Relaxed point defects in PtSbAs (Pbca)

Each is one defect in a periodic cell, named by the atoms that it adds and removes. Nearby atoms may have rearranged, and its site needn't be the most stable one. Unless it was free, the lattice is the bulk crystal's, which may come from another functional.

One interstitial Pt atom (As32Pt33Sb32, charge +1, atomic moments summing to 0.7 μB), relaxed in r2SCAN+rVV10:
97
Lattice="0 12.6759 0 12.4856 6.338 0 0 6.338 -12.5157" pbc="T T T"
As 10.168 11.503 -11.679
As 5.429 14.67 -11.68
As 11.651 14.696 -11.671
As 3.951 17.83 -11.678
As 10.174 17.84 -11.672
As 5.437 21.027 -11.711
As 11.665 21.017 -11.687
As 3.977 11.498 -11.607
Pt 3.139 13.814 -10.98
Pt 9.405 13.799 -10.966
Pt 6.204 16.965 -10.966
Pt 9.41 20.132 -10.963
Pt 12.432 23.303 -10.977
Pt 3.144 7.4 -10.857
Pt 6.228 10.627 -10.948
Pt 12.421 16.976 -10.944
Sb 0.681 6.73 -10.263
Sb 8.652 9.905 -10.256
Sb 0.705 13.083 -10.273
Sb 6.975 13.077 -10.266
Sb 8.638 16.247 -10.264
Sb 2.385 16.262 -10.285
Sb 6.969 19.408 -10.265
Sb 2.339 9.908 -10.146
Sb 5.528 9.913 -8.479
Sb 3.843 13.077 -8.493
Sb 10.087 13.067 -8.496
Sb 5.519 16.246 -8.5
Sb 11.749 16.248 -8.472
Sb 10.078 19.406 -8.49
Sb 11.758 22.585 -8.501
Sb 3.852 6.726 -8.442
Pt 0.035 7.458 -7.782
Pt 6.291 7.459 -7.79
Pt 9.327 10.622 -7.784
Pt 0.033 13.795 -7.802
Pt 6.29 13.796 -7.802
Pt 3.074 16.956 -7.801
Pt 9.318 16.959 -7.784
Pt 3.089 10.641 -7.741
As 0.814 5.163 -7.093
As 2.293 8.346 -7.069
As 8.542 8.34 -7.092
As 0.815 11.514 -7.075
As 7.07 11.509 -7.079
As 2.284 14.677 -7.122
As 8.549 14.673 -7.096
As 7.061 17.844 -7.098
As 5.432 7.512 -5.418
As 3.959 10.682 -5.397
As 10.194 10.666 -5.42
As 5.438 13.833 -5.445
As 11.683 13.834 -5.414
As 3.944 17.023 -5.45
As 10.192 17.007 -5.424
As 11.665 20.179 -5.428
Pt 3.148 14.697 -4.79
Pt 3.172 8.404 -4.718
Pt 9.404 8.387 -4.728
Pt 12.45 11.542 -4.713
Pt 6.215 11.556 -4.705
Pt 9.436 14.719 -4.735
Pt 6.215 17.897 -4.725
Pt 12.443 17.891 -4.711
Sb 7.018 15.441 -4.063
Sb 0.723 2.744 -4.008
Sb 2.394 5.972 -4.045
Sb 0.729 9.102 -4.014
Sb 6.977 9.104 -4.009
Sb 2.402 12.277 -4.013
Sb 8.659 12.278 -4.015
Sb 8.649 18.616 -4.019
Sb 4.097 15.568 -2.559
Sb 3.875 9.107 -2.252
Sb 10.072 9.101 -2.256
Sb 11.736 18.594 -2.254
Sb 5.557 5.957 -2.244
Sb 5.536 12.281 -2.235
Sb 11.769 12.275 -2.242
Sb 10.098 15.436 -2.249
Pt 3.082 5.351 -1.579
Pt 3.104 11.53 -1.551
Pt 6.364 14.711 -1.577
Pt 0.045 8.381 -1.547
Pt 6.304 8.39 -1.533
Pt 12.475 8.354 -1.549
Pt 9.332 11.551 -1.544
Pt 9.315 17.883 -1.542
As 0.811 4.315 -0.81
As 7.067 4.324 -0.822
As 8.555 7.507 -0.83
As 2.301 7.576 -0.83
As 0.805 10.662 -0.838
As 7.069 10.679 -0.824
As 8.583 13.836 -0.829
As 2.099 13.631 -0.731
Pt 3.147 3.027 -0.254

One interstitial Pt atom (As32Pt33Sb32, charge +3, atomic moments summing to 0.7 μB), relaxed in r2SCAN+rVV10:
97
Lattice="0 12.6759 0 12.4856 6.338 0 0 6.338 -12.5157" pbc="T T T"
As 11.278 14.947 -11.881
Pt 1.163 8.456 -11.821
As 3.972 11.536 -11.719
As 10.186 11.494 -11.678
As 5.441 14.664 -11.681
As 10.131 17.85 -11.696
As 5.463 20.992 -11.678
As 11.658 21.02 -11.694
As 3.992 17.793 -11.638
Pt 6.202 10.615 -10.979
Pt 3.183 13.795 -10.968
Pt 9.365 13.773 -10.953
Pt 6.212 16.947 -10.964
Pt 12.412 17.085 -10.981
Pt 9.405 20.15 -10.976
Pt 12.448 23.287 -10.97
Pt 3.36 7.336 -10.818
Sb 8.641 9.916 -10.269
Sb 0.727 13.133 -10.267
Sb 6.946 13.052 -10.265
Sb 6.988 19.402 -10.269
Sb 2.449 10.038 -10.222
Sb 2.409 16.217 -10.248
Sb 8.619 16.25 -10.239
Sb 0.851 6.598 -10.11
Sb 5.538 9.896 -8.485
Sb 3.858 13.058 -8.489
Sb 10.087 13.066 -8.487
Sb 5.523 16.23 -8.486
Sb 11.766 16.251 -8.494
Sb 10.081 19.403 -8.505
Sb 11.752 22.573 -8.491
Sb 3.884 6.666 -8.376
Pt 6.307 7.446 -7.784
Pt 0.041 7.456 -7.766
Pt 3.093 10.622 -7.75
Pt 9.32 10.618 -7.792
Pt 0.038 13.787 -7.797
Pt 6.293 13.782 -7.792
Pt 3.077 16.922 -7.764
Pt 9.326 16.957 -7.784
As 0.811 5.151 -7.074
As 2.299 8.332 -7.075
As 8.548 8.336 -7.104
As 0.812 11.5 -7.074
As 7.07 11.501 -7.081
As 2.299 14.647 -7.099
As 8.542 14.674 -7.089
As 7.065 17.828 -7.079
As 5.435 7.507 -5.417
As 3.963 10.666 -5.408
As 10.177 10.683 -5.427
As 5.433 13.846 -5.43
As 11.663 13.871 -5.422
As 3.944 17.024 -5.412
As 10.19 17.021 -5.423
As 11.647 20.179 -5.446
Pt 3.17 8.401 -4.713
Pt 9.393 8.395 -4.747
Pt 6.204 11.559 -4.716
Pt 12.43 11.582 -4.725
Pt 3.174 14.738 -4.748
Pt 9.411 14.744 -4.724
Pt 6.204 17.893 -4.717
Pt 12.444 17.9 -4.713
Sb 0.717 2.793 -4.116
Sb 2.407 12.288 -4.055
Sb 2.392 5.966 -4.024
Sb 0.73 9.115 -4.014
Sb 6.962 9.109 -4.017
Sb 8.637 12.302 -4.029
Sb 6.978 15.45 -4.029
Sb 8.641 18.627 -4.025
Sb 10.011 9.127 -2.286
Sb 11.728 12.318 -2.263
Sb 3.902 15.509 -2.313
Sb 11.749 18.611 -2.257
Sb 5.536 5.951 -2.249
Sb 3.856 9.106 -2.228
Sb 5.538 12.279 -2.24
Sb 10.091 15.453 -2.248
Pt 12.46 8.439 -1.711
Pt 3.088 5.243 -1.562
Pt 9.302 11.574 -1.557
Pt 0.043 8.409 -1.537
Pt 6.281 8.389 -1.542
Pt 3.104 11.549 -1.517
Pt 6.299 14.727 -1.549
Pt 9.318 17.898 -1.545
As 2.29 13.826 -1.139
As 0.836 4.41 -0.878
As 7.066 4.335 -0.839
As 2.31 7.531 -0.824
As 8.516 7.497 -0.845
As 0.828 10.698 -0.815
As 7.055 10.675 -0.83
As 8.552 13.871 -0.833

One interstitial Pt atom (As32Pt33Sb32, charge -1, atomic moments summing to 0.7 μB), relaxed in r2SCAN+rVV10:
97
Lattice="0 12.6759 0 12.4856 6.338 0 0 6.338 -12.5157" pbc="T T T"
As 11.1 15.108 -11.976
Pt 0.951 8.397 -11.866
As 3.944 11.517 -11.689
As 10.193 11.533 -11.668
As 5.438 14.69 -11.676
As 3.955 17.845 -11.681
As 10.148 17.874 -11.683
As 5.452 21.036 -11.682
As 11.662 21.03 -11.683
Pt 6.198 10.644 -10.961
Pt 3.182 13.81 -10.967
Pt 6.2 16.978 -10.966
Pt 9.399 20.164 -10.961
Pt 12.454 23.296 -10.957
Pt 9.339 13.78 -10.921
Pt 12.428 17.143 -10.948
Pt 3.313 7.426 -10.842
Sb 8.643 9.937 -10.268
Sb 0.74 13.146 -10.265
Sb 6.928 13.069 -10.251
Sb 2.428 16.25 -10.273
Sb 6.967 19.433 -10.27
Sb 2.427 9.946 -10.24
Sb 8.616 16.271 -10.232
Sb 0.826 6.621 -10.118
Sb 5.527 9.91 -8.489
Sb 3.849 13.067 -8.495
Sb 10.088 13.086 -8.487
Sb 5.526 16.253 -8.489
Sb 11.75 16.255 -8.523
Sb 10.083 19.411 -8.505
Sb 11.758 22.591 -8.489
Sb 3.862 6.721 -8.415
Pt 0.039 7.473 -7.753
Pt 6.296 7.463 -7.778
Pt 3.087 10.631 -7.766
Pt 9.326 10.641 -7.789
Pt 0.036 13.8 -7.805
Pt 6.279 13.802 -7.785
Pt 3.089 16.948 -7.77
Pt 9.32 16.972 -7.767
As 0.825 5.17 -7.084
As 2.299 8.349 -7.06
As 8.55 8.35 -7.104
As 0.806 11.5 -7.102
As 7.064 11.511 -7.087
As 2.302 14.665 -7.106
As 8.542 14.68 -7.079
As 7.063 17.851 -7.078
As 11.65 20.163 -5.458
As 5.44 7.507 -5.407
As 3.964 10.662 -5.412
As 10.19 10.671 -5.423
As 5.444 13.837 -5.42
As 11.669 13.861 -5.404
As 3.963 17.01 -5.419
As 10.196 17.009 -5.42
Pt 3.193 14.719 -4.756
Pt 3.175 8.387 -4.703
Pt 9.398 8.385 -4.736
Pt 6.215 11.55 -4.706
Pt 12.448 11.571 -4.734
Pt 9.414 14.731 -4.713
Pt 6.216 17.888 -4.709
Pt 12.458 17.873 -4.735
Sb 0.745 2.781 -4.176
Sb 2.411 5.94 -4.019
Sb 0.736 9.099 -4.002
Sb 6.977 9.101 -4.003
Sb 2.414 12.267 -4.037
Sb 8.654 12.283 -4.021
Sb 6.981 15.437 -4.015
Sb 8.656 18.62 -4.016
Sb 3.89 15.456 -2.284
Sb 11.778 18.598 -2.282
Sb 5.549 5.925 -2.229
Sb 3.855 9.077 -2.231
Sb 10.066 9.115 -2.247
Sb 5.54 12.264 -2.231
Sb 11.769 12.268 -2.242
Sb 10.099 15.439 -2.238
Pt 0.047 2.049 -1.853
Pt 3.102 5.208 -1.556
Pt 3.1 11.505 -1.551
Pt 9.317 11.569 -1.552
Pt 0.048 8.375 -1.534
Pt 6.288 8.371 -1.537
Pt 6.31 14.713 -1.543
Pt 9.336 17.883 -1.544
As 2.326 13.793 -1.028
As 0.865 4.307 -0.876
As 7.078 4.318 -0.816
As 2.313 7.498 -0.824
As 8.524 7.481 -0.838
As 0.823 10.669 -0.823
As 7.064 10.66 -0.824
As 8.563 13.857 -0.829

One interstitial Sb atom (As32Pt32Sb33, charge +1), loosely relaxed in r2SCAN+rVV10:
97
Lattice="0 12.6759 0 12.4856 6.338 0 0 6.338 -12.5157" pbc="T T T"
As 10.172 11.527 -11.685
As 3.904 11.559 -11.668
As 5.371 14.735 -11.671
As 11.647 14.724 -11.671
As 3.866 17.87 -11.658
Sb 5.387 21.081 -11.685
As 11.668 21.065 -11.675
As 10.191 17.936 -11.635
Pt 3.131 13.844 -10.953
Pt 9.408 13.817 -10.951
Pt 12.424 17.013 -10.952
Pt 12.42 23.344 -10.96
Pt 3.072 7.477 -10.937
Pt 6.195 10.761 -10.949
Pt 6.153 17.017 -10.853
Pt 9.414 20.22 -10.928
Sb 0.659 6.77 -10.256
Sb 2.368 9.953 -10.252
Sb 8.619 9.992 -10.251
Sb 0.7 13.118 -10.263
Sb 6.956 13.168 -10.267
Sb 2.356 16.28 -10.243
Sb 8.654 16.276 -10.237
Sb 7.015 19.455 -10.129
Sb 3.808 6.779 -8.47
Sb 5.497 9.969 -8.493
Sb 3.823 13.109 -8.489
Sb 10.069 13.105 -8.485
Sb 11.742 16.287 -8.484
Sb 10.078 19.456 -8.465
Sb 11.739 22.627 -8.486
Sb 5.49 16.28 -8.428
Pt 0.016 7.496 -7.784
Pt 3.058 10.662 -7.781
Pt 9.304 10.671 -7.775
Pt 0.026 13.839 -7.789
Pt 6.268 13.844 -7.8
Pt 3.05 16.999 -7.776
Pt 9.311 17.017 -7.769
Pt 6.254 7.529 -7.743
As 0.796 5.209 -7.075
As 2.269 8.381 -7.073
As 8.518 8.391 -7.075
As 0.799 11.546 -7.086
As 7.047 11.556 -7.097
As 2.277 14.711 -7.088
As 8.527 14.722 -7.103
As 7.054 17.905 -7.076
As 5.401 7.55 -5.392
As 3.927 10.69 -5.423
As 10.168 10.696 -5.406
As 5.405 13.883 -5.442
As 11.657 13.863 -5.419
As 3.92 17.04 -5.414
As 10.173 17.039 -5.412
As 11.644 20.205 -5.421
Pt 9.404 14.745 -4.752
Pt 3.144 8.423 -4.707
Pt 9.379 8.408 -4.723
Pt 6.197 11.566 -4.742
Pt 12.424 11.575 -4.705
Pt 3.135 14.753 -4.728
Pt 6.18 17.92 -4.732
Pt 12.418 17.914 -4.716
Sb 6.972 15.493 -4.088
Sb 0.698 2.784 -4.012
Sb 2.379 5.975 -4.01
Sb 0.71 9.126 -4.014
Sb 6.949 9.133 -3.976
Sb 2.355 12.303 -4.04
Sb 8.63 12.314 -4.017
Sb 8.622 18.638 -4.015
Sb 5.332 12.458 -2.447
Sb 5.465 5.914 -2.267
Sb 10.075 9.092 -2.261
Sb 3.79 15.486 -2.259
Sb 10.141 15.47 -2.318
Sb 3.844 9.132 -2.229
Sb 11.782 12.304 -2.233
Sb 11.755 18.629 -2.242
Pt 6.267 14.867 -1.653
Pt 6.229 8.29 -1.559
Pt 9.338 17.849 -1.565
Pt 0.02 2.069 -1.532
Pt 3.034 5.234 -1.534
Pt 0.046 8.408 -1.538
Pt 3.033 11.578 -1.544
Pt 9.342 11.65 -1.538
As 0.787 4.35 -0.808
As 7.048 4.401 -0.831
As 8.571 7.388 -0.842
As 2.298 7.538 -0.825
As 0.793 10.69 -0.821
As 2.266 13.868 -0.825
As 8.584 14.017 -0.818
As 7.721 9.885 -0.495
As 6.852 12.053 -0.445

One interstitial Sb atom (As32Pt32Sb33, charge +3), loosely relaxed in r2SCAN+rVV10:
97
Lattice="0 12.6759 0 12.4856 6.338 0 0 6.338 -12.5157" pbc="T T T"
As 9.307 16.013 -12.389
As 10.211 11.444 -11.66
As 3.978 11.498 -11.683
Sb 11.706 14.641 -11.714
As 5.457 14.68 -11.674
As 3.961 17.821 -11.658
As 10.418 18.048 -11.659
As 5.463 20.99 -11.676
As 11.702 21.018 -11.656
Pt 3.207 7.457 -10.962
Pt 6.214 10.612 -10.959
Pt 3.212 13.8 -10.956
Pt 0.074 10.694 -10.943
Pt 9.369 13.665 -10.868
Pt 6.171 16.964 -10.898
Pt 9.406 20.163 -10.931
Pt 12.481 23.295 -10.94
Sb 0.833 6.673 -10.174
Sb 2.458 9.926 -10.245
Sb 8.642 9.906 -10.243
Sb 6.924 13.033 -10.237
Sb 0.794 13.131 -10.228
Sb 2.432 16.246 -10.231
Sb 6.98 19.405 -10.241
Sb 8.46 16.122 -9.941
Sb 3.869 6.722 -8.465
Sb 5.545 9.894 -8.48
Sb 3.875 13.061 -8.475
Sb 11.814 16.252 -8.476
Sb 10.124 19.404 -8.468
Sb 11.784 22.574 -8.469
Sb 10.128 13.032 -8.419
Sb 5.517 16.24 -8.412
Pt 0.084 7.453 -7.756
Pt 6.309 7.451 -7.782
Pt 3.12 10.618 -7.766
Pt 9.344 10.604 -7.772
Pt 0.082 13.789 -7.778
Pt 6.303 13.781 -7.763
Pt 3.095 16.956 -7.752
Pt 9.386 16.98 -7.693
As 0.848 5.157 -7.068
As 2.337 8.34 -7.065
As 8.557 8.328 -7.107
As 0.867 11.5 -7.066
As 7.086 11.49 -7.072
As 2.337 14.665 -7.069
As 8.573 14.654 -7.044
As 7.098 17.854 -7.048
As 5.455 7.5 -5.413
As 3.988 10.665 -5.4
As 10.228 10.661 -5.418
As 5.47 13.848 -5.393
As 11.714 13.845 -5.393
As 3.984 17.013 -5.401
As 10.246 16.997 -5.364
As 11.707 20.157 -5.433
Pt 9.429 8.353 -4.779
Pt 0.002 5.213 -4.712
Pt 3.204 8.385 -4.704
Pt 0.013 11.538 -4.703
Pt 6.236 11.552 -4.702
Pt 3.221 14.723 -4.721
Pt 9.457 14.721 -4.688
Pt 6.24 17.891 -4.697
Sb 0.787 2.763 -4.08
Sb 2.443 5.941 -4.005
Sb 0.772 9.094 -3.987
Sb 6.999 9.097 -4.016
Sb 2.45 12.279 -4.007
Sb 8.674 12.288 -4.049
Sb 7.017 15.442 -3.996
Sb 8.68 18.607 -4.011
Sb 10.207 9.061 -2.409
Sb 5.572 5.922 -2.231
Sb 3.879 9.083 -2.235
Sb 5.544 12.297 -2.249
Sb 11.848 12.274 -2.232
Sb 3.902 15.44 -2.247
Sb 10.152 15.408 -2.221
Sb 11.83 18.571 -2.247
Pt 0.134 2.02 -1.638
Pt 9.379 11.605 -1.609
Pt 3.138 5.219 -1.534
Pt 0.097 8.372 -1.51
Pt 6.305 8.376 -1.538
Pt 3.132 11.548 -1.511
Pt 6.33 14.717 -1.527
Pt 9.386 17.842 -1.544
As 8.524 7.397 -0.879
As 0.889 4.318 -0.833
As 7.106 4.327 -0.815
As 2.352 7.511 -0.803
As 0.872 10.67 -0.797
As 7.025 10.682 -0.785
As 2.359 13.872 -0.833
As 8.583 13.856 -0.819

One interstitial Sb atom (As32Pt32Sb33, charge +5), relaxed in r2SCAN+rVV10:
97
Lattice="0 12.6759 0 12.4856 6.338 0 0 6.338 -12.5157" pbc="T T T"
As 11.259 14.917 -12.043
As 4.055 11.509 -11.811
As 10.22 11.487 -11.696
As 5.476 14.664 -11.71
As 10.128 17.846 -11.69
As 3.966 17.867 -11.725
As 11.625 20.92 -11.726
As 5.427 21.029 -11.694
Pt 3.148 7.51 -10.962
Pt 6.22 10.634 -10.98
Pt 3.229 13.685 -11.027
Pt 9.352 13.801 -10.974
Pt 6.189 16.981 -10.986
Pt 12.424 17.045 -10.995
Pt 9.392 20.134 -10.977
Pt 12.431 23.149 -11.04
Sb 2.531 16.042 -10.453
Sb 0.558 8.137 -10.358
Sb 8.65 9.922 -10.29
Sb 0.742 13.09 -10.265
Sb 6.958 13.068 -10.251
Sb 6.964 19.423 -10.274
Sb 2.558 10.124 -10.236
Sb 8.593 16.259 -10.238
Sb 1.374 5.698 -9.542
Sb 5.567 9.951 -8.478
Sb 3.878 13.088 -8.49
Sb 10.064 13.107 -8.498
Sb 5.518 16.279 -8.503
Sb 10.061 19.432 -8.494
Sb 11.698 22.529 -8.497
Sb 3.908 6.845 -8.432
Sb 11.705 16.433 -8.402
Pt 6.324 7.492 -7.788
Pt 9.312 10.651 -7.798
Pt 0.043 13.797 -7.797
Pt 6.287 13.83 -7.789
Pt 12.482 13.927 -7.761
Pt 3.063 16.998 -7.814
Pt 9.266 16.993 -7.764
Pt 3.116 10.667 -7.742
As 8.542 8.381 -7.1
As 7.076 11.555 -7.074
As 2.296 14.698 -7.121
As 8.525 14.7 -7.078
As 7.04 17.877 -7.075
As 0.737 5.142 -6.966
As 2.288 8.402 -7.041
As 0.873 11.564 -7.031
As 5.422 7.527 -5.414
As 3.957 10.691 -5.387
As 10.157 10.698 -5.415
As 5.42 13.857 -5.428
As 11.641 13.867 -5.39
As 3.934 17.021 -5.434
As 10.16 17.034 -5.403
As 11.646 20.189 -5.439
Pt 9.387 8.405 -4.756
Pt 3.158 14.742 -4.756
Pt 3.161 8.417 -4.703
Pt 6.198 11.574 -4.716
Pt 12.406 11.576 -4.661
Pt 9.394 14.75 -4.723
Pt 6.19 17.907 -4.726
Pt 12.431 17.907 -4.713
Sb 0.722 2.779 -4.063
Sb 2.392 5.97 -4.021
Sb 0.718 9.131 -4.007
Sb 6.954 9.125 -4.022
Sb 2.392 12.304 -4.021
Sb 8.622 12.31 -4.014
Sb 6.956 15.462 -4.019
Sb 8.625 18.642 -4.015
Sb 5.534 5.947 -2.266
Sb 10.041 9.13 -2.314
Sb 3.848 15.438 -2.273
Sb 11.748 18.633 -2.26
Sb 3.852 9.116 -2.238
Sb 5.512 12.289 -2.248
Sb 11.736 12.286 -2.207
Sb 10.081 15.448 -2.248
Pt 0.04 2.07 -1.625
Pt 3.091 5.211 -1.59
Pt 6.286 8.391 -1.558
Pt 9.298 11.56 -1.551
Pt 6.279 14.727 -1.55
Pt 0.032 8.387 -1.537
Pt 3.069 11.567 -1.548
Pt 9.325 17.897 -1.544
As 0.834 4.345 -0.868
As 7.068 4.335 -0.851
As 2.311 7.498 -0.872
As 8.522 7.504 -0.866
As 0.81 10.691 -0.864
As 2.292 13.861 -0.863
As 7.043 10.678 -0.848
As 8.532 13.851 -0.842

One interstitial Sb atom (As32Pt32Sb33, charge +2, atomic moments summing to 0.7 μB), loosely relaxed in r2SCAN+rVV10:
97
Lattice="0 12.6759 0 12.4856 6.338 0 0 6.338 -12.5157" pbc="T T T"
As 9.351 16.017 -12.383
As 3.976 11.508 -11.676
As 10.217 11.454 -11.664
As 5.453 14.686 -11.669
Sb 11.716 14.654 -11.699
As 3.953 17.837 -11.66
As 10.432 18.066 -11.667
As 5.46 21.001 -11.673
As 11.709 21.031 -11.659
Pt 3.205 7.458 -10.953
Pt 6.213 10.614 -10.959
Pt 3.21 13.808 -10.954
Pt 0.085 10.704 -10.939
Pt 9.368 13.669 -10.87
Pt 6.167 16.971 -10.903
Pt 9.41 20.173 -10.932
Pt 12.484 23.298 -10.942
Sb 0.832 6.668 -10.17
Sb 2.468 9.923 -10.243
Sb 8.645 9.916 -10.246
Sb 6.922 13.038 -10.238
Sb 0.791 13.135 -10.231
Sb 2.433 16.249 -10.236
Sb 6.982 19.411 -10.246
Sb 8.459 16.13 -9.96
Sb 3.874 6.73 -8.464
Sb 5.547 9.901 -8.481
Sb 3.87 13.068 -8.475
Sb 11.812 16.256 -8.482
Sb 10.128 19.41 -8.473
Sb 11.787 22.581 -8.473
Sb 10.125 13.038 -8.424
Sb 5.513 16.245 -8.419
Pt 0.082 7.456 -7.756
Pt 6.312 7.456 -7.781
Pt 3.121 10.622 -7.764
Pt 9.345 10.61 -7.773
Pt 0.081 13.798 -7.777
Pt 6.299 13.787 -7.763
Pt 3.093 16.963 -7.752
Pt 9.383 16.985 -7.703
As 0.845 5.162 -7.067
As 2.335 8.344 -7.066
As 8.561 8.331 -7.108
As 0.865 11.506 -7.072
As 7.087 11.495 -7.073
As 2.334 14.672 -7.069
As 8.57 14.659 -7.048
As 7.095 17.856 -7.047
As 5.457 7.497 -5.409
As 3.986 10.662 -5.399
As 10.228 10.658 -5.418
As 5.469 13.84 -5.394
As 11.712 13.841 -5.392
As 3.984 17.008 -5.401
As 10.243 16.994 -5.37
As 11.708 20.155 -5.431
Pt 9.428 8.349 -4.776
Pt 0.002 5.208 -4.708
Pt 3.204 8.381 -4.706
Pt 0.011 11.534 -4.706
Pt 6.236 11.545 -4.701
Pt 3.22 14.718 -4.72
Pt 9.455 14.717 -4.691
Pt 6.238 17.886 -4.694
Sb 0.788 2.757 -4.07
Sb 2.444 5.935 -4.002
Sb 0.773 9.09 -3.99
Sb 7.001 9.09 -4.007
Sb 2.447 12.274 -4.007
Sb 8.674 12.283 -4.049
Sb 7.012 15.435 -3.995
Sb 8.677 18.6 -4.008
Sb 10.203 9.05 -2.398
Sb 5.567 5.918 -2.226
Sb 3.876 9.084 -2.232
Sb 5.549 12.287 -2.244
Sb 11.849 12.27 -2.225
Sb 3.897 15.432 -2.243
Sb 10.151 15.402 -2.222
Sb 11.825 18.568 -2.246
Pt 0.132 2.012 -1.631
Pt 9.375 11.606 -1.611
Pt 3.132 5.206 -1.534
Pt 0.101 8.37 -1.515
Pt 6.304 8.365 -1.533
Pt 3.128 11.543 -1.524
Pt 6.325 14.711 -1.527
Pt 9.381 17.832 -1.545
As 8.528 7.393 -0.877
As 0.888 4.305 -0.833
As 7.099 4.315 -0.817
As 2.354 7.499 -0.809
As 0.869 10.661 -0.803
As 7.03 10.668 -0.784
As 2.364 13.847 -0.833
As 8.578 13.855 -0.817

One interstitial Sb atom (As32Pt32Sb33, charge +4, atomic moments summing to 0.7 μB), relaxed in r2SCAN+rVV10:
97
Lattice="0 12.6759 0 12.4856 6.338 0 0 6.338 -12.5157" pbc="T T T"
As 11.221 14.957 -12.051
As 4.046 11.513 -11.806
As 10.219 11.51 -11.688
As 5.468 14.672 -11.709
As 10.124 17.848 -11.688
As 3.956 17.856 -11.717
As 11.632 20.934 -11.737
As 5.439 21.03 -11.696
Pt 3.166 7.518 -10.971
Pt 6.221 10.638 -10.981
Pt 3.226 13.692 -11.026
Pt 9.346 13.805 -10.962
Pt 6.188 16.982 -10.981
Pt 12.424 17.056 -10.986
Pt 9.391 20.14 -10.978
Pt 12.432 23.162 -11.025
Sb 0.532 8.15 -10.382
Sb 2.516 16.045 -10.429
Sb 8.658 9.932 -10.287
Sb 0.733 13.102 -10.274
Sb 6.95 13.073 -10.252
Sb 6.966 19.427 -10.271
Sb 2.561 10.104 -10.238
Sb 8.591 16.266 -10.233
Sb 1.366 5.73 -9.56
Sb 5.569 9.957 -8.48
Sb 3.873 13.09 -8.492
Sb 10.065 13.108 -8.494
Sb 5.52 16.282 -8.5
Sb 10.067 19.439 -8.5
Sb 11.709 22.544 -8.489
Sb 3.921 6.834 -8.445
Sb 11.706 16.432 -8.402
Pt 6.327 7.503 -7.782
Pt 9.318 10.655 -7.79
Pt 0.046 13.802 -7.798
Pt 6.285 13.832 -7.789
Pt 12.482 13.927 -7.762
Pt 3.076 16.995 -7.802
Pt 9.269 17.002 -7.76
Pt 3.117 10.666 -7.746
As 2.295 8.395 -7.057
As 8.55 8.383 -7.101
As 7.08 11.557 -7.072
As 2.296 14.702 -7.117
As 8.525 14.705 -7.08
As 7.043 17.884 -7.077
As 0.757 5.154 -6.967
As 0.873 11.565 -7.036
As 5.422 7.521 -5.415
As 3.954 10.686 -5.391
As 10.157 10.692 -5.41
As 5.419 13.855 -5.426
As 11.644 13.857 -5.393
As 3.935 17.018 -5.428
As 10.164 17.029 -5.401
As 11.646 20.183 -5.441
Pt 9.386 8.397 -4.755
Pt 3.158 14.736 -4.751
Pt 3.161 8.409 -4.713
Pt 6.196 11.57 -4.714
Pt 12.406 11.561 -4.664
Pt 9.396 14.745 -4.724
Pt 6.193 17.902 -4.726
Pt 12.434 17.902 -4.713
Sb 0.719 2.77 -4.057
Sb 2.387 5.964 -4.022
Sb 0.72 9.121 -4.013
Sb 6.954 9.119 -4.023
Sb 2.392 12.296 -4.016
Sb 8.624 12.304 -4.013
Sb 6.959 15.457 -4.019
Sb 8.626 18.636 -4.013
Sb 5.534 5.943 -2.264
Sb 10.041 9.122 -2.316
Sb 3.845 15.434 -2.27
Sb 11.753 18.624 -2.255
Sb 3.848 9.109 -2.244
Sb 5.509 12.283 -2.244
Sb 11.741 12.28 -2.213
Sb 10.081 15.446 -2.248
Pt 0.035 2.065 -1.623
Pt 3.091 5.209 -1.591
Pt 0.034 8.377 -1.557
Pt 6.283 8.39 -1.557
Pt 9.299 11.556 -1.553
Pt 6.279 14.723 -1.555
Pt 3.067 11.559 -1.544
Pt 9.325 17.894 -1.546
As 0.833 4.342 -0.867
As 7.068 4.33 -0.851
As 2.309 7.493 -0.875
As 8.521 7.498 -0.864
As 0.801 10.67 -0.857
As 2.293 13.856 -0.857
As 7.043 10.676 -0.844
As 8.537 13.85 -0.843
